Relaxed structures from a DFT study of a free-standing (001) film of 8 cation layers cut from non-polar orthorhombic (Pbcn) ZrO2; indexed on a 5.0 × 5.6 × 5.2 Å cell, bare

They can include metastable forms, forms that only their symmetry keeps from distorting, and reference structures, such as a clean host or a free molecule. Many lattices were held, and may come from another functional. Learned potentials proposed many of the starting structures, and made any amorphous part.

A film (32 O and 16 Zr atoms), relaxed in r2SCAN+rVV10:
48
Lattice="5.0287 0 0 0 5.615 0 0 0 33.5" pbc="T T F"
O 3.976 1.136 6.989
O 3.567 3.944 6.989
Zr 4.658 2.711 8.035
Zr 2.886 5.519 8.035
O 1.279 1.173 8.807
O 1.236 3.981 8.807
O 3.755 1.489 9.505
O 3.789 4.296 9.505
Zr 2.26 2.771 10.286
Zr 0.256 5.578 10.286
O 1.002 1.646 11.387
O 1.515 4.454 11.387
O 4.055 0.107 11.973
O 3.49 2.914 11.974
Zr 4.804 1.826 13.066
Zr 2.743 4.633 13.066
O 1.278 0.283 13.958
O 1.24 3.091 13.959
O 3.764 0.605 14.474
O 3.784 3.413 14.474
Zr 2.299 1.867 15.365
Zr 0.221 4.674 15.365
O 1.015 0.754 16.476
O 1.506 3.562 16.476
O 3.528 2.056 17.024
O 4.02 4.864 17.024
Zr 4.814 0.944 18.135
Zr 2.736 3.751 18.135
O 1.25 2.205 19.026
O 1.27 5.013 19.026
O 3.794 2.528 19.541
O 3.756 5.335 19.541
Zr 2.291 0.985 20.434
Zr 0.23 3.793 20.434
O 1.543 2.704 21.526
O 0.978 5.512 21.527
O 3.518 1.165 22.113
O 4.03 3.973 22.112
Zr 4.776 0.041 23.214
Zr 2.773 2.848 23.214
O 1.244 1.323 23.995
O 1.277 4.131 23.995
O 3.797 1.64 24.693
O 3.753 4.447 24.693
Zr 2.147 0.103 25.465
Zr 0.375 2.91 25.465
O 1.467 1.679 26.511
O 1.056 4.486 26.51

A film (32 O and 16 Zr atoms), relaxed in r2SCAN+rVV10:
48
Lattice="5.0287 0 0 0 5.615 0 0 0 33.5" pbc="T T F"
O 3.974 1.124 6.98
O 3.566 3.931 6.98
Zr 4.657 2.698 8.025
Zr 2.885 5.506 8.026
O 1.278 1.16 8.799
O 1.235 3.968 8.8
O 3.754 1.479 9.497
O 3.788 4.286 9.497
Zr 2.259 2.761 10.28
Zr 0.255 5.568 10.279
O 1.002 1.636 11.381
O 1.513 4.444 11.381
O 4.054 0.098 11.968
O 3.489 2.905 11.968
Zr 4.803 1.817 13.061
Zr 2.741 4.624 13.061
O 1.277 0.273 13.956
O 1.24 3.08 13.957
O 3.763 0.599 14.47
O 3.783 3.407 14.47
Zr 2.299 1.859 15.364
Zr 0.219 4.667 15.364
O 1.014 0.747 16.475
O 1.505 3.555 16.475
O 3.527 2.051 17.025
O 4.019 4.859 17.025
Zr 4.814 0.939 18.136
Zr 2.734 3.747 18.136
O 1.249 2.2 19.029
O 1.269 5.008 19.03
O 3.793 2.527 19.544
O 3.755 5.334 19.543
Zr 2.291 0.983 20.439
Zr 0.228 3.791 20.439
O 1.542 2.703 21.531
O 0.977 5.51 21.532
O 3.518 1.164 22.119
O 4.03 3.972 22.119
Zr 4.776 0.04 23.22
Zr 2.772 2.847 23.22
O 1.243 1.321 24.003
O 1.276 4.129 24.003
O 3.796 1.64 24.7
O 3.753 4.448 24.7
Zr 2.146 0.102 25.474
Zr 0.374 2.909 25.474
O 1.464 1.677 26.52
O 1.057 4.484 26.52
